Relaxed crystal structures

K2Zn3GaAs4 (C222), relaxed in r2SCAN:
{"group": "C222", "cell": {"a": 5.661, "b": 14.686, "c": 5.661}, "sites": [["K", "4k", 0.25, 0.25, 0.2512], ["Zn", "2a", 0, 0, 0], ["Zn", "2b", 0, 0.5, 0], ["Zn", "2c", 0.5, 0, 0.5], ["Ga", "2d", 0, 0, 0.5], ["As", "8l", 0.2476, 0.1064, 0.7478]]}

K3InAs2 (Ibam), relaxed in r2SCAN:
{"group": "Ibam", "cell": {"a": 7.866, "b": 14.8, "c": 6.972}, "sites": [["In", "4a", 0, 0, 0.25], ["K", "4b", 0.5, 0, 0.25], ["K", "8j", 0.3017, 0.318, 0], ["As", "8j", 0.1926, 0.0985, 0]]}

K2CuAs (Cmcm), relaxed in r2SCAN:
{"group": "Cmcm", "cell": {"a": 10.029, "b": 7.566, "c": 5.847}, "sites": [["Cu", "4a", 0, 0, 0], ["As", "4c", 0, 0.239, 0.25], ["K", "8g", 0.1683, 0.6474, 0.25]]}

K3MnAs2 (Ibam), relaxed in r2SCAN:
{"group": "Ibam", "cell": {"a": 8.088, "b": 14.115, "c": 6.684}, "sites": [["Mn", "4a", 0, 0, 0.25], ["K", "4b", 0.5, 0, 0.25], ["K", "8j", 0.3062, 0.3173, 0], ["As", "8j", 0.1807, 0.0877, 0]]}

K3FeAs2 (Ibam), relaxed in r2SCAN:
{"group": "Ibam", "cell": {"a": 7.892, "b": 14.453, "c": 6.381}, "sites": [["Fe", "4a", 0, 0, 0.25], ["K", "4b", 0.5, 0, 0.25], ["K", "8j", 0.2999, 0.3188, 0], ["As", "8j", 0.176, 0.0905, 0]]}

K3CoAs2 (C2/m), relaxed in r2SCAN:
{"group": "C2/m", "cell": {"a": 16.131, "b": 6.481, "c": 8.016, "beta": 119.72}, "sites": [["K", "4g", 0, 0.25, 0], ["K", "4i", 0.1775, 0, 0.8712], ["K", "4i", 0.3174, 0, 0.5137], ["Co", "4h", 0, 0.2695, 0.5], ["As", "4i", 0.0801, 0, 0.4096], ["As", "4i", 0.4128, 0, 0.2381]]}

K3CoAs2 (Ibam), no spin, relaxed in r2SCAN:
{"group": "Ibam", "cell": {"a": 8.038, "b": 13.862, "c": 6.371}, "sites": [["Co", "4a", 0, 0, 0.25], ["K", "4b", 0.5, 0, 0.25], ["K", "8j", 0.3061, 0.3171, 0], ["As", "8j", 0.1628, 0.0795, 0]]}

K3CrAs2 (Ibam), relaxed in r2SCAN:
{"group": "Ibam", "cell": {"a": 7.955, "b": 14.256, "c": 6.676}, "sites": [["Cr", "4a", 0, 0, 0.25], ["K", "4b", 0.5, 0, 0.25], ["K", "8j", 0.301, 0.3166, 0], ["As", "8j", 0.1778, 0.0886, 0]]}

K3VAs2 (Ibam), relaxed in r2SCAN:
{"group": "Ibam", "cell": {"a": 7.941, "b": 14.638, "c": 6.466}, "sites": [["V", "4a", 0, 0, 0.25], ["K", "4b", 0.5, 0, 0.25], ["K", "8j", 0.302, 0.3143, 0], ["As", "8j", 0.1777, 0.091, 0]]}

K3TiAs2 (Ibam), relaxed in r2SCAN:
{"group": "Ibam", "cell": {"a": 7.836, "b": 14.865, "c": 6.544}, "sites": [["Ti", "4a", 0, 0, 0.25], ["K", "4b", 0.5, 0, 0.25], ["K", "8j", 0.2926, 0.3148, 0], ["As", "8j", 0.1814, 0.0935, 0]]}

K2BaVAs2 (C2/m), relaxed in r2SCAN:
{"group": "C2/m", "cell": {"a": 16.858, "b": 6.498, "c": 8.225, "beta": 120.74}, "sites": [["K", "4g", 0, 0.2603, 0], ["Ba", "4i", 0.171, 0, 0.8535], ["K", "4i", 0.3082, 0, 0.4997], ["V", "4h", 0, 0.267, 0.5], ["As", "4i", 0.0828, 0, 0.4002], ["As", "4i", 0.3949, 0, 0.216]]}

K2BaCrAs2 (C2/m), relaxed in r2SCAN:
{"group": "C2/m", "cell": {"a": 16.549, "b": 6.751, "c": 8.051, "beta": 120.23}, "sites": [["K", "4g", 0, 0.2636, 0], ["Ba", "4i", 0.1652, 0, 0.8503], ["K", "4i", 0.3097, 0, 0.507], ["Cr", "4h", 0, 0.2806, 0.5], ["As", "4i", 0.0799, 0, 0.3961], ["As", "4i", 0.3904, 0, 0.2058]]}

K2NaCrAs2 (C2/m), relaxed in r2SCAN:
{"group": "C2/m", "cell": {"a": 16.241, "b": 6.564, "c": 8.015, "beta": 124.47}, "sites": [["K", "4g", 0, 0.2481, 0], ["Na", "4i", 0.192, 0, 0.8637], ["K", "4i", 0.3088, 0, 0.4795], ["Cr", "4h", 0, 0.2497, 0.5], ["As", "4i", 0.0926, 0, 0.4279], ["As", "4i", 0.4046, 0, 0.2132]]}

K3NbAs2 (Ibam), relaxed in r2SCAN:
{"group": "Ibam", "cell": {"a": 7.757, "b": 15.237, "c": 6.445}, "sites": [["Nb", "4a", 0, 0, 0.25], ["K", "4b", 0.5, 0, 0.25], ["K", "8j", 0.2847, 0.3153, 0], ["As", "8j", 0.1823, 0.0948, 0]]}
